Relaxed structures: La3GeS2

In La3GeS2, one Ge atom in 4 was replaced by Si, Sb or Bi. All runs used one cell of 24 atoms, in which the atoms and the lattice relaxed.

La3GeS2 (P-3m1), relaxed in PBEsol (our DFT code):
{"group": "P-3m1", "cell": {"a": 4.24, "c": 10.137}, "sites": [["Ge", "1b", 0, 0, 0.5], ["La", "1a", 0, 0, 0], ["La", "2d", "1/3", "2/3", 0.6699], ["S", "2d", "1/3", "2/3", 0.1585]]}

La3GeS2 (P-3m1), relaxed in optPBE-vdW (VASP):
{"group": "P-3m1", "cell": {"a": 4.31, "c": 10.344}, "sites": [["Ge", "1b", 0, 0, 0.5], ["La", "1a", 0, 0, 0], ["La", "2d", "1/3", "2/3", 0.3329], ["S", "2d", "1/3", "2/3", 0.8426]]}

La3GeS2 (P-3m1), relaxed in AM05 (VASP):
{"group": "P-3m1", "cell": {"a": 4.245, "c": 10.146}, "sites": [["Ge", "1b", 0, 0, 0.5], ["La", "1a", 0, 0, 0], ["La", "2d", "1/3", "2/3", 0.3307], ["S", "2d", "1/3", "2/3", 0.8419]]}

La3GeS2 (P-3m1), relaxed in r2SCAN+SOC (our DFT code):
{"group": "P-3m1", "cell": {"a": 4.301, "c": 10.345}, "sites": [["Ge", "1b", 0, 0, 0.5], ["La", "1a", 0, 0, 0], ["La", "2d", "1/3", "2/3", 0.6661], ["S", "2d", "1/3", "2/3", 0.157]]}

La3GeS2 (P-3m1), relaxed in HSE06 (our DFT code):
{"group": "P-3m1", "cell": {"a": 4.286, "c": 10.306}, "sites": [["Ge", "1b", 0, 0, 0.5], ["La", "1a", 0, 0, 0], ["La", "2d", "1/3", "2/3", 0.3339], ["S", "2d", "1/3", "2/3", 0.8434]]}

Si substituting for Ge in La3GeS2 (P-3m1), 1 in 4, relaxed in r2SCAN (our DFT code):
{"group": "P-3m1", "cell": {"a": 8.597, "c": 10.352}, "sites": [["Ge", "3f", 0, 0.5, 0.5], ["La", "1a", 0, 0, 0], ["La", "2d", "1/3", "2/3", 0.666], ["La", "3e", 0, 0.5, 0], ["La", "6i", 0.1662, 0.3324, 0.3342], ["S", "2d", "1/3", "2/3", 0.1569], ["S", "6i", 0.1667, 0.3334, 0.8431], ["Si", "1b", 0, 0, 0.5]]}

Si substituting for Ge in La3GeS2 (P-3m1), 1 in 4, relaxed in PBEsol (our DFT code):
{"group": "P-3m1", "cell": {"a": 8.475, "c": 10.137}, "sites": [["Ge", "3f", 0, 0.5, 0.5], ["La", "1a", 0, 0, 0], ["La", "2d", "1/3", "2/3", 0.6698], ["La", "3e", 0, 0.5, 0], ["La", "6i", 0.1661, 0.3322, 0.3307], ["S", "2d", "1/3", "2/3", 0.1586], ["S", "6i", 0.1667, 0.3333, 0.8416], ["Si", "1b", 0, 0, 0.5]]}

Si substituting for Ge in La3GeS2 (P-3m1), 1 in 4, relaxed in optPBE-vdW (VASP):
{"group": "P-3m1", "cell": {"a": 8.614, "c": 10.347}, "sites": [["Ge", "3f", 0, 0.5, 0.5], ["La", "1a", 0, 0, 0], ["La", "2d", "1/3", "2/3", 0.667], ["La", "3e", 0, 0.5, 0], ["La", "6i", 0.166, 0.3321, 0.3335], ["S", "2d", "1/3", "2/3", 0.1575], ["S", "6i", 0.1667, 0.3333, 0.8426], ["Si", "1b", 0, 0, 0.5]]}

Si substituting for Ge in La3GeS2 (P-3m1), 1 in 4, relaxed in HSE06 (our DFT code):
{"group": "P-3m1", "cell": {"a": 8.566, "c": 10.307}, "sites": [["Ge", "3f", 0, 0.5, 0.5], ["La", "1a", 0, 0, 0], ["La", "2d", "1/3", "2/3", 0.6659], ["La", "3e", 0, 0.5, 0], ["La", "6i", 0.166, 0.3321, 0.3345], ["S", "2d", "1/3", "2/3", 0.1565], ["S", "6i", 0.1667, 0.3334, 0.8435], ["Si", "1b", 0, 0, 0.5]]}

Sb substituting for Ge in La3GeS2 (P-3m1), 1 in 4, relaxed in r2SCAN (our DFT code):
{"group": "P-3m1", "cell": {"a": 8.621, "c": 10.407}, "sites": [["Ge", "3f", 0, 0.5, 0.5], ["La", "1a", 0, 0, 0], ["La", "2d", "1/3", "2/3", 0.6668], ["La", "3e", 0, 0.5, 0], ["La", "6i", 0.1718, 0.3437, 0.3275], ["S", "2d", "1/3", "2/3", 0.155], ["S", "6i", 0.1663, 0.3326, 0.8426], ["Sb", "1b", 0, 0, 0.5]]}

Sb substituting for Ge in La3GeS2 (P-3m1), 1 in 4, relaxed in PBEsol (our DFT code):
{"group": "P-3m1", "cell": {"a": 8.496, "c": 10.209}, "sites": [["Ge", "3f", 0, 0.5, 0.5], ["La", "1a", 0, 0, 0], ["La", "2d", "1/3", "2/3", 0.6701], ["La", "3e", 0, 0.5, 0], ["La", "6i", 0.1712, 0.3424, 0.3244], ["S", "2d", "1/3", "2/3", 0.1554], ["S", "6i", 0.1664, 0.3329, 0.8414], ["Sb", "1b", 0, 0, 0.5]]}

Sb substituting for Ge in La3GeS2 (P-3m1), 1 in 4, relaxed in optPBE-vdW (VASP):
{"group": "P-3m1", "cell": {"a": 8.64, "c": 10.404}, "sites": [["Ge", "3f", 0, 0.5, 0.5], ["La", "1a", 0, 0, 0], ["La", "2d", "1/3", "2/3", 0.6676], ["La", "3e", 0, 0.5, 0], ["La", "6i", 0.1718, 0.3436, 0.3268], ["S", "2d", "1/3", "2/3", 0.1549], ["S", "6i", 0.1663, 0.3327, 0.8421], ["Sb", "1b", 0, 0, 0.5]]}

Sb substituting for Ge in La3GeS2 (P-3m1), 1 in 4, relaxed in HSE06 (our DFT code):
{"group": "P-3m1", "cell": {"a": 8.584, "c": 10.363}, "sites": [["Ge", "3f", 0, 0.5, 0.5], ["La", "1a", 0, 0, 0], ["La", "2d", "1/3", "2/3", 0.6668], ["La", "3e", 0, 0.5, 0], ["La", "6i", 0.1718, 0.3436, 0.3276], ["S", "2d", "1/3", "2/3", 0.1552], ["S", "6i", 0.1662, 0.3324, 0.8428], ["Sb", "1b", 0, 0, 0.5]]}

Bi substituting for Ge in La3GeS2 (P-3m1), 1 in 4, relaxed in r2SCAN (our DFT code):
{"group": "P-3m1", "cell": {"a": 8.637, "c": 10.404}, "sites": [["Bi", "1b", 0, 0, 0.5], ["Ge", "3f", 0, 0.5, 0.5], ["La", "1a", 0, 0, 0], ["La", "2d", "1/3", "2/3", 0.6665], ["La", "3e", 0, 0.5, 0], ["La", "6i", 0.1732, 0.3463, 0.3262], ["S", "2d", "1/3", "2/3", 0.1541], ["S", "6i", 0.1663, 0.3327, 0.8427]]}

Bi substituting for Ge in La3GeS2 (P-3m1), 1 in 4, relaxed in PBEsol (our DFT code):
{"group": "P-3m1", "cell": {"a": 8.513, "c": 10.213}, "sites": [["Bi", "1b", 0, 0, 0.5], ["Ge", "3f", 0, 0.5, 0.5], ["La", "1a", 0, 0, 0], ["La", "2d", "1/3", "2/3", 0.6699], ["La", "3e", 0, 0.5, 0], ["La", "6i", 0.1726, 0.3452, 0.3228], ["S", "2d", "1/3", "2/3", 0.1542], ["S", "6i", 0.1665, 0.333, 0.8415]]}

Bi substituting for Ge in La3GeS2 (P-3m1), 1 in 4, relaxed in optPBE-vdW (VASP):
{"group": "P-3m1", "cell": {"a": 8.657, "c": 10.409}, "sites": [["Bi", "1b", 0, 0, 0.5], ["Ge", "3f", 0, 0.5, 0.5], ["La", "1a", 0, 0, 0], ["La", "2d", "1/3", "2/3", 0.6675], ["La", "3e", 0, 0.5, 0], ["La", "6i", 0.1732, 0.3464, 0.3253], ["S", "2d", "1/3", "2/3", 0.1538], ["S", "6i", 0.1664, 0.3327, 0.8423]]}

Bi substituting for Ge in La3GeS2 (P-3m1), 1 in 4, relaxed in AM05 (VASP):
{"group": "P-3m1", "cell": {"a": 8.521, "c": 10.228}, "sites": [["Bi", "1b", 0, 0, 0.5], ["Ge", "3f", 0, 0.5, 0.5], ["La", "1a", 0, 0, 0], ["La", "2d", "1/3", "2/3", 0.6695], ["La", "3e", 0, 0.5, 0], ["La", "6i", 0.1727, 0.3454, 0.3231], ["S", "2d", "1/3", "2/3", 0.1541], ["S", "6i", 0.1664, 0.3329, 0.8418]]}

Bi substituting for Ge in La3GeS2 (P-3m1), 1 in 4, relaxed in r2SCAN+SOC (our DFT code):
{"group": "P-3m1", "cell": {"a": 8.633, "c": 10.402}, "sites": [["Bi", "1b", 0, 0, 0.5], ["Ge", "3f", 0, 0.5, 0.5], ["La", "1a", 0, 0, 0], ["La", "2d", "1/3", "2/3", 0.6665], ["La", "3e", 0, 0.5, 0], ["La", "6i", 0.1732, 0.3463, 0.3262], ["S", "2d", "1/3", "2/3", 0.1542], ["S", "6i", 0.1663, 0.3327, 0.8426]]}

Bi substituting for Ge in La3GeS2 (P-3m1), 1 in 4, relaxed in HSE06 (our DFT code):
{"group": "P-3m1", "cell": {"a": 8.602, "c": 10.366}, "sites": [["Bi", "1b", 0, 0, 0.5], ["Ge", "3f", 0, 0.5, 0.5], ["La", "1a", 0, 0, 0], ["La", "2d", "1/3", "2/3", 0.6665], ["La", "3e", 0, 0.5, 0], ["La", "6i", 0.1731, 0.3462, 0.3262], ["S", "2d", "1/3", "2/3", 0.1544], ["S", "6i", 0.1662, 0.3324, 0.8429]]}
